Relaxed structures from a DFT study of anatase TiO2 with 2 Sc for Ti and 1 O vacancy in 8 formula units; lowest arrangement found, stress-free

They can include metastable forms, forms that only their symmetry keeps from distorting, and reference structures, such as a clean host or a free molecule. Many lattices were held, and may come from another functional. Learned potentials proposed many of the starting structures, and made any amorphous part.

A crystal, started in the anatase structure (15 O, 2 Sc and 6 Ti atoms), loosely relaxed in PBEsol with the lattice free:
23
Lattice="3.6837 3.5284 0.197 3.6309 -3.4747 -0.053 -0.1793 -0.3185 -10.3268" pbc="T T T"
Sc 6.424 -0.053 -10.009
O 2.955 -1.595 -9.441
O 2.61 1.437 -9.254
O 0.506 -0.321 -8.498
O 4.901 0.063 -8.327
Sc 4.508 -1.913 -7.995
Ti 4.037 1.509 -7.699
O 2.513 1.194 -6.69
O 3.887 -1.799 -5.957
O 4.919 1.719 -6.038
Ti 1.853 1.527 -4.956
Ti 2.314 -1.943 -4.898
O 6.047 -0.336 -4.352
O 2.327 -0.13 -4.261
O 4.389 -2.01 -3.322
O 4.825 1.458 -3.091
Ti 1.172 -0.238 -2.479
Ti 4.911 -0.258 -2.375
O 2.999 -0.523 -1.851
O 3.004 2.849 -1.685
O 1.168 0.527 -0.749
O 4.763 0.58 -0.633
Ti 2.979 0.224 -0.079

A crystal, started in the anatase structure (15 O, 2 Sc and 6 Ti atoms), relaxed in PBEsol with the lattice free:
23
Lattice="3.5648 3.7319 0.587 3.4321 -3.6008 -0.3755 -0.2695 -1.2128 -10.5444" pbc="T T T"
Ti 3.143 -1.168 -10.369
Ti 6.642 -0.993 -10.246
O 2.806 -3.024 -9.928
O 2.811 0.719 -9.621
O 0.427 -1.451 -8.733
O 3.832 -1.269 -8.612
Sc 3.525 -3.292 -7.941
Ti 3.564 0.46 -7.841
O 2.075 0.513 -6.866
O 5.089 0.155 -6.67
O 3.279 -2.088 -6.109
Ti 1.606 -2.424 -5.562
Sc 5.217 -1.768 -5.613
O 3.795 2.339 -5.458
O 4.86 -0.369 -4.157
O 1.8 -2.046 -3.604
O 1.98 0.676 -3.59
Ti 1.778 -0.548 -2.427
Ti 5.205 -0.06 -2.334
O 3.563 -0.786 -1.729
O 3.432 3.018 -1.488
O 1.633 0.315 -0.623
O 5.115 0.664 -0.487

A crystal, started in the anatase structure (15 O, 2 Sc and 6 Ti atoms), relaxed in r2SCAN+rVV10 with the lattice free:
23
Lattice="3.4639 3.6683 0.6805 3.3376 -3.5587 -0.3322 -0.4614 -1.2463 -10.6746" pbc="T T T"
Ti 2.776 -1.088 -10.481
Ti 6.058 -0.951 -10.024
O 2.354 -2.886 -9.858
O 2.461 0.645 -9.623
O 0.234 -1.4 -8.754
O 3.873 -1.24 -8.838
Sc 3.43 -3.184 -7.983
Ti 3.514 0.394 -7.87
O 2.044 0.464 -6.869
O 4.911 0.135 -6.612
O 3.16 -1.986 -6.268
Ti 1.538 -2.388 -5.573
Sc 5.017 -1.826 -5.513
O 3.651 2.344 -5.281
O 4.505 -0.384 -4.129
O 1.972 -2.124 -3.669
O 1.643 0.546 -3.548
Ti 1.561 -0.719 -2.405
Ti 5.007 -0.19 -2.331
O 3.164 2.473 -1.682
O 3.348 -0.727 -1.599
O 1.295 0.257 -0.618
O 4.997 0.721 -0.528

A crystal, started in the anatase structure (15 O, 2 Sc and 6 Ti atoms), relaxed in LDA with the lattice free:
23
Lattice="3.5086 3.6337 0.6282 3.4065 -3.5373 -0.3756 -0.3235 -1.2514 -10.483" pbc="T T T"
Ti 3.017 -1.188 -10.287
Ti 6.467 -1.019 -10.158
O 2.633 -3.015 -9.814
O 2.674 0.657 -9.514
O 0.419 -1.441 -8.712
O 3.807 -1.297 -8.584
Sc 3.48 -3.277 -7.893
Ti 3.524 0.396 -7.766
O 2.041 0.441 -6.797
O 5.007 0.078 -6.582
O 3.237 -2.09 -6.087
Ti 1.573 -2.415 -5.538
Sc 5.145 -1.826 -5.542
O 3.716 2.244 -5.401
O 4.747 -0.446 -4.097
O 1.779 -2.048 -3.615
O 1.977 0.606 -3.509
Ti 1.738 -0.626 -2.365
Ti 5.112 -0.148 -2.296
O 3.503 -0.867 -1.64
O 3.35 2.899 -1.416
O 1.59 0.331 -0.623
O 5.016 0.708 -0.513
